Relaxed structures from a DFT study of an adlayer of CH2CHCH2 on Si-terminated NiSi2(111)

They can include metastable forms and reference structures, such as a clean host or a free molecule. Learned potentials proposed many of the starting structures, and made any amorphous part.

A slab (C3H5Ni36Si72), relaxed in rev-vdW-DF2 with the first 54 atoms held:
116
Lattice="11.5344 0 0 -5.7672 9.9891 0 0 0 30" pbc="T T F"
Si 0 2.22 6
Si 3.845 2.22 6
Si 7.69 2.22 6
Si -1.922 5.55 6
Si 1.922 5.55 6
Si 5.767 5.55 6
Si -3.845 8.879 6
Si 0 8.879 6
Si 3.845 8.879 6
Ni 1.922 1.11 6.785
Ni 5.767 1.11 6.785
Ni 9.612 1.11 6.785
Ni 0 4.44 6.785
Ni 3.845 4.44 6.785
Ni 7.69 4.44 6.785
Ni -1.922 7.769 6.785
Ni 1.922 7.769 6.785
Ni 5.767 7.769 6.785
Si 0 0 7.57
Si 3.845 0 7.57
Si 7.69 0 7.57
Si -1.922 3.33 7.57
Si 1.922 3.33 7.57
Si 5.767 3.33 7.57
Si -3.845 6.659 7.57
Si 0 6.659 7.57
Si 3.845 6.659 7.57
Si 1.922 1.11 9.139
Si 5.767 1.11 9.139
Si 9.612 1.11 9.139
Si 0 4.44 9.139
Si 3.845 4.44 9.139
Si 7.69 4.44 9.139
Si -1.922 7.769 9.139
Si 1.922 7.769 9.139
Si 5.767 7.769 9.139
Ni 0 0 9.924
Ni 3.845 0 9.924
Ni 7.69 0 9.924
Ni -1.922 3.33 9.924
Ni 1.922 3.33 9.924
Ni 5.767 3.33 9.924
Ni -3.845 6.659 9.924
Ni 0 6.659 9.924
Ni 3.845 6.659 9.924
Si 0 2.22 10.709
Si 3.845 2.22 10.709
Si 7.69 2.22 10.709
Si -1.922 5.55 10.709
Si 1.922 5.55 10.709
Si 5.767 5.55 10.709
Si -3.845 8.879 10.709
Si 0 8.879 10.709
Si 3.845 8.879 10.709
Si -1.902 3.332 12.266
Si 1.954 3.334 12.264
Si 5.809 3.331 12.268
Si -3.813 6.626 12.286
Si 0.036 6.642 12.283
Si 3.874 6.639 12.283
Si -1.873 9.955 12.275
Si 1.954 9.968 12.283
Si 5.782 9.953 12.273
Ni -0.001 2.221 13.032
Ni 3.911 2.224 13.038
Ni 7.723 2.217 13.045
Ni -1.879 5.532 13.091
Ni 1.957 5.523 13.07
Ni 5.795 5.531 13.092
Ni -3.811 8.828 13.065
Ni 0.038 8.855 13.069
Ni 3.875 8.853 13.07
Si 1.955 1.106 13.549
Si 5.821 1.089 13.828
Si 9.63 1.088 13.828
Si 0.043 4.42 13.892
Si 3.877 4.423 13.894
Si 7.727 4.425 13.872
Si -1.871 7.743 13.887
Si 1.959 7.736 13.876
Si 5.791 7.742 13.889
Si 0.054 2.17 15.419
Si 3.907 2.172 15.423
Si 7.746 2.188 15.423
Si -1.837 5.501 15.486
Si 1.978 5.507 15.479
Si 5.793 5.501 15.486
Si -3.788 8.762 15.48
Si 0.068 8.831 15.481
Si 3.888 8.831 15.48
Ni 1.981 0.998 15.708
Ni 5.838 1.071 16.117
Ni 9.655 1.07 16.116
Ni 0.098 4.353 16.22
Ni 3.862 4.355 16.222
Ni 7.747 4.409 16.179
Ni -1.844 7.724 16.211
Ni 1.979 7.719 16.183
Ni 5.803 7.725 16.212
Si 0.145 0.05 16.868
Si 3.813 0.05 16.87
Si -1.864 3.27 16.887
Si 5.822 3.272 16.889
Si -3.79 6.627 16.932
Si 0.069 6.593 16.937
Si 3.885 6.595 16.935
Si 1.978 9.963 16.896
Si 1.979 3.019 16.968
C 1.975 1.733 18.514
C 0.689 0.861 18.556
C 3.261 0.86 18.557
H -0.178 1.473 18.857
H 4.127 1.472 18.86
H 0.806 0.079 19.328
H 3.143 0.078 19.328
H 1.975 2.349 19.435

A slab (C3H5Ni36Si72), relaxed in rev-vdW-DF2 with the first 54 atoms held:
116
Lattice="11.5344 0 0 -5.7672 9.9891 0 0 0 30" pbc="T T F"
Si 0 2.22 6
Si 3.845 2.22 6
Si 7.69 2.22 6
Si -1.922 5.55 6
Si 1.922 5.55 6
Si 5.767 5.55 6
Si -3.845 8.879 6
Si 0 8.879 6
Si 3.845 8.879 6
Ni 1.922 1.11 6.785
Ni 5.767 1.11 6.785
Ni 9.612 1.11 6.785
Ni 0 4.44 6.785
Ni 3.845 4.44 6.785
Ni 7.69 4.44 6.785
Ni -1.922 7.769 6.785
Ni 1.922 7.769 6.785
Ni 5.767 7.769 6.785
Si 0 0 7.57
Si 3.845 0 7.57
Si 7.69 0 7.57
Si -1.922 3.33 7.57
Si 1.922 3.33 7.57
Si 5.767 3.33 7.57
Si -3.845 6.659 7.57
Si 0 6.659 7.57
Si 3.845 6.659 7.57
Si 1.922 1.11 9.139
Si 5.767 1.11 9.139
Si 9.612 1.11 9.139
Si 0 4.44 9.139
Si 3.845 4.44 9.139
Si 7.69 4.44 9.139
Si -1.922 7.769 9.139
Si 1.922 7.769 9.139
Si 5.767 7.769 9.139
Ni 0 0 9.924
Ni 3.845 0 9.924
Ni 7.69 0 9.924
Ni -1.922 3.33 9.924
Ni 1.922 3.33 9.924
Ni 5.767 3.33 9.924
Ni -3.845 6.659 9.924
Ni 0 6.659 9.924
Ni 3.845 6.659 9.924
Si 0 2.22 10.709
Si 3.845 2.22 10.709
Si 7.69 2.22 10.709
Si -1.922 5.55 10.709
Si 1.922 5.55 10.709
Si 5.767 5.55 10.709
Si -3.845 8.879 10.709
Si 0 8.879 10.709
Si 3.845 8.879 10.709
Si -1.892 3.339 12.279
Si 1.943 3.319 12.276
Si 5.806 3.319 12.276
Si -3.804 6.632 12.273
Si 0.023 6.635 12.273
Si 3.876 6.644 12.286
Si -5.743 9.971 12.284
Si -1.893 9.957 12.274
Si 1.959 9.972 12.284
Ni 0.019 2.221 13.045
Ni 3.875 2.203 13.042
Ni 7.734 2.225 13.046
Ni -3.807 8.836 13.035
Ni 0.026 8.84 13.034
Ni -1.886 5.55 13.127
Ni 1.94 5.529 13.055
Ni 5.816 5.529 13.055
Ni 3.876 8.857 13.065
Si 1.939 1.076 13.759
Si 5.815 1.078 13.759
Si 3.879 4.434 13.795
Si 9.645 1.097 13.857
Si 0.037 4.422 13.911
Si 7.725 4.425 13.91
Si 1.945 7.746 13.866
Si 5.812 7.746 13.868
Si -1.887 7.775 13.944
Si 3.899 2.18 15.406
Si -3.791 8.832 15.45
Si 0.054 8.832 15.446
Si 0.043 2.21 15.457
Si 7.754 2.21 15.455
Si 1.971 5.521 15.467
Si 5.826 5.52 15.469
Si -1.87 5.553 15.53
Si 3.9 8.852 15.456
Ni 1.93 1.045 15.989
Ni 5.866 1.045 15.989
Ni 3.898 4.414 16.052
Ni 9.665 1.091 16.158
Ni 0.07 4.416 16.233
Ni 7.728 4.414 16.234
Ni 1.984 7.731 16.168
Ni 5.814 7.731 16.169
Ni -1.867 7.812 16.287
Si 2.063 3.21 16.936
Si 5.731 3.209 16.937
Si -1.869 3.296 16.922
Si 3.895 6.585 16.902
Si -3.804 6.653 16.936
Si 0.064 6.653 16.937
Si -5.701 9.967 16.878
Si 1.958 9.966 16.872
Si 3.897 0.34 17.11
C 3.894 1.697 18.659
C 2.603 2.559 18.68
C 5.182 2.562 18.68
H 1.752 1.967 19.055
H 6.034 1.973 19.06
H 2.738 3.416 19.365
H 5.043 3.422 19.361
H 3.894 1.071 19.569

A slab (C3H5Ni36Si72), relaxed in rev-vdW-DF2 with the first 54 atoms held:
116
Lattice="11.5344 0 0 -5.7672 9.9891 0 0 0 30" pbc="T T F"
Si 0 2.22 6
Si 3.845 2.22 6
Si 7.69 2.22 6
Si -1.922 5.55 6
Si 1.922 5.55 6
Si 5.767 5.55 6
Si -3.845 8.879 6
Si 0 8.879 6
Si 3.845 8.879 6
Ni 1.922 1.11 6.785
Ni 5.767 1.11 6.785
Ni 9.612 1.11 6.785
Ni 0 4.44 6.785
Ni 3.845 4.44 6.785
Ni 7.69 4.44 6.785
Ni -1.922 7.769 6.785
Ni 1.922 7.769 6.785
Ni 5.767 7.769 6.785
Si 0 0 7.57
Si 3.845 0 7.57
Si 7.69 0 7.57
Si -1.922 3.33 7.57
Si 1.922 3.33 7.57
Si 5.767 3.33 7.57
Si -3.845 6.659 7.57
Si 0 6.659 7.57
Si 3.845 6.659 7.57
Si 1.922 1.11 9.139
Si 5.767 1.11 9.139
Si 9.612 1.11 9.139
Si 0 4.44 9.139
Si 3.845 4.44 9.139
Si 7.69 4.44 9.139
Si -1.922 7.769 9.139
Si 1.922 7.769 9.139
Si 5.767 7.769 9.139
Ni 0 0 9.924
Ni 3.845 0 9.924
Ni 7.69 0 9.924
Ni -1.922 3.33 9.924
Ni 1.922 3.33 9.924
Ni 5.767 3.33 9.924
Ni -3.845 6.659 9.924
Ni 0 6.659 9.924
Ni 3.845 6.659 9.924
Si 0 2.22 10.709
Si 3.845 2.22 10.709
Si 7.69 2.22 10.709
Si -1.922 5.55 10.709
Si 1.922 5.55 10.709
Si 5.767 5.55 10.709
Si -3.845 8.879 10.709
Si 0 8.879 10.709
Si 3.845 8.879 10.709
Si -1.883 3.315 12.272
Si 1.957 3.311 12.279
Si 5.808 3.302 12.268
Si -3.81 6.635 12.277
Si 0.035 6.642 12.279
Si 3.872 6.637 12.273
Si -5.738 9.975 12.277
Si -1.892 9.968 12.275
Si 1.951 9.982 12.268
Ni 5.801 5.509 13.044
Ni 3.862 8.867 13.042
Ni 0.035 2.201 13.062
Ni 3.889 2.195 13.058
Ni 7.738 2.207 13.084
Ni -1.886 5.528 13.06
Ni 1.958 5.529 13.07
Ni -3.811 8.858 13.066
Ni 0.037 8.869 13.057
Si 1.962 1.093 13.842
Si -1.88 7.747 13.84
Si 5.79 7.741 13.77
Si 5.814 1.094 13.86
Si 9.661 1.085 13.879
Si 0.033 4.415 13.864
Si 3.883 4.41 13.853
Si 7.731 4.43 13.88
Si 1.954 7.752 13.853
Si 3.907 2.178 15.439
Si 5.818 5.499 15.432
Si 0.051 8.86 15.439
Si 3.881 8.854 15.431
Si 0.06 2.2 15.462
Si 7.775 2.209 15.469
Si -1.852 5.515 15.461
Si 1.986 5.523 15.458
Si -3.792 8.845 15.465
Ni 5.783 7.716 16.014
Ni 1.984 1.08 16.133
Ni -1.86 7.741 16.13
Ni 5.846 1.092 16.168
Ni 9.693 1.076 16.193
Ni 0.07 4.415 16.17
Ni 3.901 4.389 16.163
Ni 7.756 4.436 16.196
Ni 1.963 7.747 16.162
Si -1.858 3.305 16.934
Si 1.98 3.279 16.892
Si 5.837 3.314 16.882
Si 0.039 6.64 16.889
Si 3.902 6.631 16.869
Si -3.838 6.706 16.936
Si -5.672 9.879 16.934
Si -1.866 9.958 16.892
Si 1.997 9.964 16.882
C 7.372 7.173 18.932
C 6.097 9.371 18.93
H 6.458 6.604 19.148
C -4.251 8.591 19.088
H 5.149 8.861 19.146
H -3.308 9.138 19.188
H 0.38 0.382 19.384
H -3.27 6.721 19.387

A slab (C3H5Ni36Si72), relaxed in rev-vdW-DF2 with the first 54 atoms held:
116
Lattice="11.5344 0 0 -5.7672 9.9891 0 0 0 30" pbc="T T F"
Si 0 2.22 6
Si 3.845 2.22 6
Si 7.69 2.22 6
Si -1.922 5.55 6
Si 1.922 5.55 6
Si 5.767 5.55 6
Si -3.845 8.879 6
Si 0 8.879 6
Si 3.845 8.879 6
Ni 1.922 1.11 6.785
Ni 5.767 1.11 6.785
Ni 9.612 1.11 6.785
Ni 0 4.44 6.785
Ni 3.845 4.44 6.785
Ni 7.69 4.44 6.785
Ni -1.922 7.769 6.785
Ni 1.922 7.769 6.785
Ni 5.767 7.769 6.785
Si 0 0 7.57
Si 3.845 0 7.57
Si 7.69 0 7.57
Si -1.922 3.33 7.57
Si 1.922 3.33 7.57
Si 5.767 3.33 7.57
Si -3.845 6.659 7.57
Si 0 6.659 7.57
Si 3.845 6.659 7.57
Si 1.922 1.11 9.139
Si 5.767 1.11 9.139
Si 9.612 1.11 9.139
Si 0 4.44 9.139
Si 3.845 4.44 9.139
Si 7.69 4.44 9.139
Si -1.922 7.769 9.139
Si 1.922 7.769 9.139
Si 5.767 7.769 9.139
Ni 0 0 9.924
Ni 3.845 0 9.924
Ni 7.69 0 9.924
Ni -1.922 3.33 9.924
Ni 1.922 3.33 9.924
Ni 5.767 3.33 9.924
Ni -3.845 6.659 9.924
Ni 0 6.659 9.924
Ni 3.845 6.659 9.924
Si 0 2.22 10.709
Si 3.845 2.22 10.709
Si 7.69 2.22 10.709
Si -1.922 5.55 10.709
Si 1.922 5.55 10.709
Si 5.767 5.55 10.709
Si -3.845 8.879 10.709
Si 0 8.879 10.709
Si 3.845 8.879 10.709
Si -1.892 3.306 12.271
Si 1.958 3.306 12.27
Si 5.8 3.303 12.28
Si -3.81 6.64 12.27
Si 3.873 6.64 12.27
Si 0.032 6.652 12.281
Si -5.736 9.971 12.269
Si -1.887 9.974 12.281
Si 1.951 9.975 12.281
Ni 5.801 5.529 13.041
Ni 0.035 2.2 13.055
Ni 3.878 2.198 13.077
Ni 7.728 2.198 13.077
Ni -1.883 5.521 13.053
Ni 1.952 5.522 13.054
Ni -3.814 8.86 13.052
Ni 0.035 8.878 13.094
Ni 3.881 8.861 13.054
Si 1.956 1.085 13.844
Si 9.653 1.086 13.844
Si 3.881 4.421 13.848
Si 7.727 4.422 13.846
Si -1.889 7.744 13.824
Si 1.962 7.744 13.826
Si 5.803 7.743 13.834
Si 5.806 1.106 13.891
Si 0.037 4.411 13.855
Si 0.055 2.176 15.434
Si -1.851 5.507 15.434
Si 1.961 5.508 15.436
Si 5.822 5.528 15.404
Si -3.814 8.826 15.436
Si 3.922 8.826 15.438
Si 3.89 2.184 15.471
Si 7.755 2.182 15.47
Si 0.056 8.872 15.491
Ni 1.97 1.057 16.14
Ni 9.676 1.056 16.14
Ni -1.871 7.722 16.103
Ni 1.982 7.723 16.106
Ni 5.821 1.133 16.219
Ni 0.056 4.388 16.166
Ni 3.888 4.415 16.154
Ni 7.757 4.414 16.152
Ni 5.822 7.713 16.152
Si 5.822 3.374 16.846
Si -1.863 3.275 16.899
Si 1.972 3.275 16.9
Si -3.775 6.633 16.875
Si 0.054 6.623 16.91
Si 3.883 6.633 16.878
Si -5.712 9.945 16.899
Si -1.892 9.917 16.888
Si 2.003 9.918 16.891
C 5.817 0.902 18.39
C 4.506 0.167 18.668
C 7.135 0.182 18.669
H 5.81 1.894 18.86
H 7.836 0.81 19.24
H -1.118 9.19 19.179
H 1.237 9.211 19.195
H 3.802 0.78 19.252

A slab (C3H5Ni36Si72), relaxed in rev-vdW-DF2 with the first 54 atoms held:
116
Lattice="11.5344 0 0 -5.7672 9.9891 0 0 0 30" pbc="T T F"
Si 0 2.22 6
Si 3.845 2.22 6
Si 7.69 2.22 6
Si -1.922 5.55 6
Si 1.922 5.55 6
Si 5.767 5.55 6
Si -3.845 8.879 6
Si 0 8.879 6
Si 3.845 8.879 6
Ni 1.922 1.11 6.785
Ni 5.767 1.11 6.785
Ni 9.612 1.11 6.785
Ni 0 4.44 6.785
Ni 3.845 4.44 6.785
Ni 7.69 4.44 6.785
Ni -1.922 7.769 6.785
Ni 1.922 7.769 6.785
Ni 5.767 7.769 6.785
Si 0 0 7.57
Si 3.845 0 7.57
Si 7.69 0 7.57
Si -1.922 3.33 7.57
Si 1.922 3.33 7.57
Si 5.767 3.33 7.57
Si -3.845 6.659 7.57
Si 0 6.659 7.57
Si 3.845 6.659 7.57
Si 1.922 1.11 9.139
Si 5.767 1.11 9.139
Si 9.612 1.11 9.139
Si 0 4.44 9.139
Si 3.845 4.44 9.139
Si 7.69 4.44 9.139
Si -1.922 7.769 9.139
Si 1.922 7.769 9.139
Si 5.767 7.769 9.139
Ni 0 0 9.924
Ni 3.845 0 9.924
Ni 7.69 0 9.924
Ni -1.922 3.33 9.924
Ni 1.922 3.33 9.924
Ni 5.767 3.33 9.924
Ni -3.845 6.659 9.924
Ni 0 6.659 9.924
Ni 3.845 6.659 9.924
Si 0 2.22 10.709
Si 3.845 2.22 10.709
Si 7.69 2.22 10.709
Si -1.922 5.55 10.709
Si 1.922 5.55 10.709
Si 5.767 5.55 10.709
Si -3.845 8.879 10.709
Si 0 8.879 10.709
Si 3.845 8.879 10.709
Si -1.89 3.312 12.273
Si 1.953 3.308 12.272
Si 5.801 3.311 12.277
Si -3.81 6.638 12.275
Si 0.033 6.639 12.278
Si 3.879 6.637 12.273
Si -5.733 9.969 12.264
Si -1.887 9.97 12.274
Si 1.955 9.969 12.275
Ni 0.031 2.19 13.062
Ni 3.876 2.198 13.06
Ni 7.729 2.198 13.059
Ni -1.885 5.528 13.068
Ni 1.958 5.523 13.06
Ni 5.804 5.532 13.065
Ni -3.813 8.862 13.056
Ni 0.035 8.858 13.068
Ni 3.888 8.861 13.052
Si 0.038 4.412 13.84
Si -1.888 7.748 13.838
Si 1.965 7.746 13.821
Si 1.958 1.087 13.854
Si 5.805 1.091 13.851
Si 9.646 1.083 13.863
Si 3.885 4.415 13.852
Si 7.728 4.414 13.857
Si 5.806 7.75 13.854
Si 0.046 2.187 15.44
Si 3.893 2.184 15.442
Si 7.749 2.188 15.446
Si -3.788 8.849 15.435
Si 3.903 8.847 15.431
Si -1.871 5.515 15.47
Si 1.981 5.51 15.455
Si 5.822 5.524 15.45
Si 0.056 8.849 15.471
Ni 0.053 4.396 16.128
Ni -1.876 7.743 16.124
Ni 1.993 7.737 16.095
Ni 1.97 1.078 16.163
Ni 5.821 1.087 16.153
Ni 9.661 1.071 16.177
Ni 3.905 4.401 16.16
Ni 7.737 4.405 16.164
Ni 5.826 7.742 16.164
Si -1.86 3.303 16.901
Si 1.964 3.304 16.888
Si 5.822 3.294 16.873
Si -3.778 6.636 16.895
Si 0.068 6.629 16.916
Si 3.891 6.633 16.886
Si 1.961 9.926 16.907
Si -5.716 9.957 16.866
Si -1.868 9.951 16.89
C 0.142 6.676 18.853
H 1.077 6.159 19.125
H -0.715 6.068 19.189
C 0.086 8.065 19.36
H -0.909 8.522 19.402
H 2.167 8.393 19.683
C 1.158 8.813 19.683
H 1.047 9.84 20.035

A slab (C6H10Ni36Si72), relaxed in rev-vdW-DF2 with the first 54 atoms held:
124
Lattice="11.5344 0 0 -5.7672 9.9891 0 0 0 30" pbc="T T F"
Si 0 2.22 6
Si 3.845 2.22 6
Si 7.69 2.22 6
Si -1.922 5.55 6
Si 1.922 5.55 6
Si 5.767 5.55 6
Si -3.845 8.879 6
Si 0 8.879 6
Si 3.845 8.879 6
Ni 1.922 1.11 6.785
Ni 5.767 1.11 6.785
Ni 9.612 1.11 6.785
Ni 0 4.44 6.785
Ni 3.845 4.44 6.785
Ni 7.69 4.44 6.785
Ni -1.922 7.769 6.785
Ni 1.922 7.769 6.785
Ni 5.767 7.769 6.785
Si 0 0 7.57
Si 3.845 0 7.57
Si 7.69 0 7.57
Si -1.922 3.33 7.57
Si 1.922 3.33 7.57
Si 5.767 3.33 7.57
Si -3.845 6.659 7.57
Si 0 6.659 7.57
Si 3.845 6.659 7.57
Si 1.922 1.11 9.139
Si 5.767 1.11 9.139
Si 9.612 1.11 9.139
Si 0 4.44 9.139
Si 3.845 4.44 9.139
Si 7.69 4.44 9.139
Si -1.922 7.769 9.139
Si 1.922 7.769 9.139
Si 5.767 7.769 9.139
Ni 0 0 9.924
Ni 3.845 0 9.924
Ni 7.69 0 9.924
Ni -1.922 3.33 9.924
Ni 1.922 3.33 9.924
Ni 5.767 3.33 9.924
Ni -3.845 6.659 9.924
Ni 0 6.659 9.924
Ni 3.845 6.659 9.924
Si 0 2.22 10.709
Si 3.845 2.22 10.709
Si 7.69 2.22 10.709
Si -1.922 5.55 10.709
Si 1.922 5.55 10.709
Si 5.767 5.55 10.709
Si -3.845 8.879 10.709
Si 0 8.879 10.709
Si 3.845 8.879 10.709
Si 7.731 0.009 12.282
Si -1.892 3.344 12.291
Si 1.929 3.303 12.279
Si 5.807 3.32 12.289
Si -3.8 6.627 12.284
Si 0.003 6.622 12.273
Si 3.899 6.635 12.289
Si -5.726 9.981 12.29
Si -1.916 9.956 12.273
Ni 3.856 2.191 13.021
Ni 1.936 5.501 13.034
Ni -0.007 8.854 13.005
Ni 3.907 8.876 13.048
Ni 0.011 2.224 13.068
Ni 7.74 2.23 13.05
Ni 5.827 5.529 13.059
Ni -1.88 5.551 13.131
Ni -3.807 8.827 13.057
Si 1.935 7.753 13.569
Si 5.804 1.092 13.725
Si 1.927 1.069 13.79
Si 3.888 4.418 13.767
Si 9.646 1.106 13.886
Si 7.737 4.428 13.93
Si 5.822 7.737 13.894
Si 0.029 4.42 13.953
Si -1.891 7.763 13.978
Si 3.894 2.16 15.401
Si 0.06 8.816 15.431
Si 0.04 2.224 15.501
Si 7.745 2.214 15.494
Si 1.977 5.489 15.464
Si 5.832 5.5 15.513
Si -3.771 8.808 15.496
Si 3.956 8.877 15.464
Si -1.861 5.546 15.575
Ni 2.039 7.736 15.724
Ni 5.856 1.037 15.943
Ni 1.922 1.031 16.021
Ni 3.906 4.382 16.012
Ni 9.65 1.093 16.197
Ni 7.736 4.408 16.246
Ni 5.819 7.706 16.207
Ni 0.089 4.445 16.283
Ni -1.814 7.79 16.328
Si 1.941 9.829 16.835
Si 5.74 3.197 16.922
Si 3.782 6.627 16.865
Si -5.71 9.955 16.918
Si 2.091 3.203 16.97
Si -1.852 3.299 16.981
Si -3.781 6.652 16.998
Si 0.283 6.761 17.028
Si 3.914 0.33 17.12
C 1.431 7.419 18.537
C 1.546 8.97 18.546
C 2.824 6.728 18.564
C 3.942 1.679 18.67
C 2.653 2.549 18.71
C 5.233 2.543 18.672
H 2.713 5.679 18.886
H 0.587 9.41 18.869
H 6.092 1.952 19.034
H 1.804 1.959 19.093
H 3.465 7.223 19.319
H 2.302 9.276 19.292
H 2.806 3.393 19.408
H 5.114 3.393 19.37
H 0.914 7.133 19.476
H 3.95 1.065 19.59

A slab (C6H10Ni36Si72), relaxed in rev-vdW-DF2 with the first 54 atoms held:
124
Lattice="11.5344 0 0 -5.7672 9.9891 0 0 0 30" pbc="T T F"
Si 0 2.22 6
Si 3.845 2.22 6
Si 7.69 2.22 6
Si -1.922 5.55 6
Si 1.922 5.55 6
Si 5.767 5.55 6
Si -3.845 8.879 6
Si 0 8.879 6
Si 3.845 8.879 6
Ni 1.922 1.11 6.785
Ni 5.767 1.11 6.785
Ni 9.612 1.11 6.785
Ni 0 4.44 6.785
Ni 3.845 4.44 6.785
Ni 7.69 4.44 6.785
Ni -1.922 7.769 6.785
Ni 1.922 7.769 6.785
Ni 5.767 7.769 6.785
Si 0 0 7.57
Si 3.845 0 7.57
Si 7.69 0 7.57
Si -1.922 3.33 7.57
Si 1.922 3.33 7.57
Si 5.767 3.33 7.57
Si -3.845 6.659 7.57
Si 0 6.659 7.57
Si 3.845 6.659 7.57
Si 1.922 1.11 9.139
Si 5.767 1.11 9.139
Si 9.612 1.11 9.139
Si 0 4.44 9.139
Si 3.845 4.44 9.139
Si 7.69 4.44 9.139
Si -1.922 7.769 9.139
Si 1.922 7.769 9.139
Si 5.767 7.769 9.139
Ni 0 0 9.924
Ni 3.845 0 9.924
Ni 7.69 0 9.924
Ni -1.922 3.33 9.924
Ni 1.922 3.33 9.924
Ni 5.767 3.33 9.924
Ni -3.845 6.659 9.924
Ni 0 6.659 9.924
Ni 3.845 6.659 9.924
Si 0 2.22 10.709
Si 3.845 2.22 10.709
Si 7.69 2.22 10.709
Si -1.922 5.55 10.709
Si 1.922 5.55 10.709
Si 5.767 5.55 10.709
Si -3.845 8.879 10.709
Si 0 8.879 10.709
Si 3.845 8.879 10.709
Si 7.724 0.004 12.284
Si -1.901 3.333 12.278
Si 1.941 3.32 12.268
Si 5.811 3.335 12.278
Si -3.814 6.623 12.298
Si 0.012 6.628 12.277
Si 3.892 6.629 12.29
Si -5.744 9.96 12.288
Si -1.896 9.956 12.271
Ni 3.897 2.216 13.012
Ni 7.727 2.226 13.039
Ni 1.946 5.495 13.043
Ni 0.004 8.869 13.03
Ni -0.001 2.219 13.058
Ni -1.878 5.532 13.09
Ni 5.798 5.531 13.089
Ni -3.81 8.828 13.088
Ni 3.893 8.867 13.059
Si 1.957 1.108 13.588
Si 1.941 7.74 13.594
Si 5.811 1.102 13.81
Si 9.624 1.095 13.871
Si 0.031 4.418 13.935
Si 3.881 4.407 13.878
Si 7.731 4.43 13.906
Si -1.876 7.732 13.925
Si 5.797 7.732 13.925
Si 3.888 2.149 15.408
Si 7.735 2.201 15.45
Si 0.069 8.824 15.449
Si 0.034 2.185 15.47
Si -1.84 5.494 15.525
Si 1.98 5.486 15.468
Si 5.8 5.477 15.522
Si -3.773 8.735 15.529
Si 3.944 8.856 15.522
Ni 1.954 0.979 15.749
Ni 2.03 7.732 15.752
Ni 5.826 1.066 16.075
Ni 9.631 1.074 16.163
Ni 3.865 4.322 16.172
Ni 7.749 4.405 16.206
Ni 5.81 7.696 16.247
Ni 0.101 4.387 16.265
Ni -1.8 7.707 16.252
Si 0.132 0.036 16.924
Si 3.825 0.042 16.892
Si 5.804 3.243 16.925
Si 3.762 6.61 16.926
Si 1.929 9.822 16.891
Si 1.984 3.02 16.998
Si -1.864 3.272 16.96
Si -3.77 6.62 17
Si 0.273 6.712 17.02
C 1.987 1.727 18.541
C 0.696 0.86 18.605
C 3.272 0.851 18.583
C 2.774 6.7 18.608
C 1.379 7.379 18.559
C 1.492 8.929 18.576
H -0.163 1.481 18.907
H 4.135 1.464 18.891
H 2.672 5.644 18.909
H 0.524 9.375 18.862
H 0.821 0.083 19.382
H 3.146 0.064 19.35
H 3.395 7.189 19.381
H 2.215 9.233 19.356
H 1.995 2.344 19.464
H 0.843 7.085 19.484

A slab (C6H10Ni36Si72), relaxed in rev-vdW-DF2 with the first 54 atoms held:
124
Lattice="11.5344 0 0 -5.7672 9.9891 0 0 0 30" pbc="T T F"
Si 0 2.22 6
Si 3.845 2.22 6
Si 7.69 2.22 6
Si -1.922 5.55 6
Si 1.922 5.55 6
Si 5.767 5.55 6
Si -3.845 8.879 6
Si 0 8.879 6
Si 3.845 8.879 6
Ni 1.922 1.11 6.785
Ni 5.767 1.11 6.785
Ni 9.612 1.11 6.785
Ni 0 4.44 6.785
Ni 3.845 4.44 6.785
Ni 7.69 4.44 6.785
Ni -1.922 7.769 6.785
Ni 1.922 7.769 6.785
Ni 5.767 7.769 6.785
Si 0 0 7.57
Si 3.845 0 7.57
Si 7.69 0 7.57
Si -1.922 3.33 7.57
Si 1.922 3.33 7.57
Si 5.767 3.33 7.57
Si -3.845 6.659 7.57
Si 0 6.659 7.57
Si 3.845 6.659 7.57
Si 1.922 1.11 9.139
Si 5.767 1.11 9.139
Si 9.612 1.11 9.139
Si 0 4.44 9.139
Si 3.845 4.44 9.139
Si 7.69 4.44 9.139
Si -1.922 7.769 9.139
Si 1.922 7.769 9.139
Si 5.767 7.769 9.139
Ni 0 0 9.924
Ni 3.845 0 9.924
Ni 7.69 0 9.924
Ni -1.922 3.33 9.924
Ni 1.922 3.33 9.924
Ni 5.767 3.33 9.924
Ni -3.845 6.659 9.924
Ni 0 6.659 9.924
Ni 3.845 6.659 9.924
Si 0 2.22 10.709
Si 3.845 2.22 10.709
Si 7.69 2.22 10.709
Si -1.922 5.55 10.709
Si 1.922 5.55 10.709
Si 5.767 5.55 10.709
Si -3.845 8.879 10.709
Si 0 8.879 10.709
Si 3.845 8.879 10.709
Si 1.958 3.295 12.277
Si 5.791 3.305 12.293
Si 9.632 3.29 12.277
Si -3.843 6.661 12.274
Si 0.023 6.653 12.268
Si 3.892 6.666 12.274
Si -5.741 9.983 12.296
Si -1.904 9.964 12.294
Si 1.951 9.965 12.295
Ni -1.934 5.535 12.995
Ni 1.983 5.542 12.994
Ni 5.79 5.533 13.049
Ni 0.032 2.2 13.115
Ni 3.859 2.19 13.052
Ni 7.728 2.192 13.054
Ni 0.024 8.847 13.064
Ni -3.825 8.873 13.078
Ni 3.876 8.881 13.078
Si 0.024 4.473 13.655
Si 5.794 1.087 13.818
Si 3.869 4.414 13.846
Si 7.715 4.415 13.849
Si -1.911 7.732 13.845
Si 1.964 7.736 13.845
Si 1.964 1.083 13.947
Si 9.63 1.089 13.946
Si 5.792 7.756 13.888
Si -1.881 5.451 15.388
Si 1.97 5.453 15.391
Si 5.811 5.496 15.435
Si 3.903 2.142 15.499
Si 7.717 2.141 15.498
Si -3.767 8.814 15.516
Si 0.043 8.78 15.469
Si 3.851 8.814 15.513
Si 0.043 2.063 15.554
Ni 0.046 4.286 15.814
Ni 5.81 1.022 16.065
Ni 3.919 4.363 16.122
Ni 7.705 4.362 16.122
Ni -1.853 7.612 16.114
Ni 1.941 7.613 16.116
Ni 5.809 7.723 16.182
Ni 2.009 1.036 16.27
Ni 9.613 1.036 16.267
Si 5.809 3.237 16.919
Si -1.81 3.401 16.913
Si 1.897 3.401 16.916
Si -3.785 6.575 16.893
Si 3.867 6.572 16.892
Si -1.783 9.838 16.999
Si 1.868 9.838 17
Si -5.726 9.937 16.993
Si 0.046 6.979 17.48
C -1.245 4.352 18.537
C 1.328 4.351 18.54
C 0.042 5.229 18.546
H -2.124 4.97 18.785
H 2.207 4.966 18.794
C 0.041 8.477 18.824
C -1.251 9.336 18.785
C 1.331 9.339 18.785
H -2.101 8.764 19.195
H 2.182 8.77 19.199
H -1.152 3.6 19.343
H 1.23 3.597 19.345
H 4.636 0.256 19.403
H 6.976 0.26 19.401
H 0.041 5.694 19.558
H 0.041 7.947 19.797
